Relaxed crystal structures

Na2Te4O9 (P-1), relaxed in r2SCAN+rVV10:
{"group": "P-1", "cell": {"a": 6.86, "b": 7.299, "c": 10.389, "alpha": 110.88, "beta": 90, "gamma": 110.69}, "sites": [["Na", "2i", 0.0237, 0.3205, 0.3641], ["Na", "2i", 0.4773, 0.7258, 0.4895], ["Te", "2i", 0.0128, 0.7811, 0.9852], ["Te", "2i", 0.0278, 0.8294, 0.3305], ["Te", "2i", 0.4602, 0.1385, 0.7905], ["Te", "2i", 0.4878, 0.2996, 0.1957], ["O", "2i", 0.029, 0.3444, 0.8637], ["O", "2i", 0.0382, 0.3762, 0.5983], ["O", "2i", 0.0576, 0.9985, 0.8826], ["O", "2i", 0.288, 0.3668, 0.0948], ["O", "2i", 0.2896, 0.1947, 0.6723], ["O", "2i", 0.3346, 0.9993, 0.108], ["O", "2i", 0.3403, 0.838, 0.3355], ["O", "2i", 0.334, 0.8414, 0.7034], ["O", "2i", 0.3679, 0.3603, 0.3551]]}
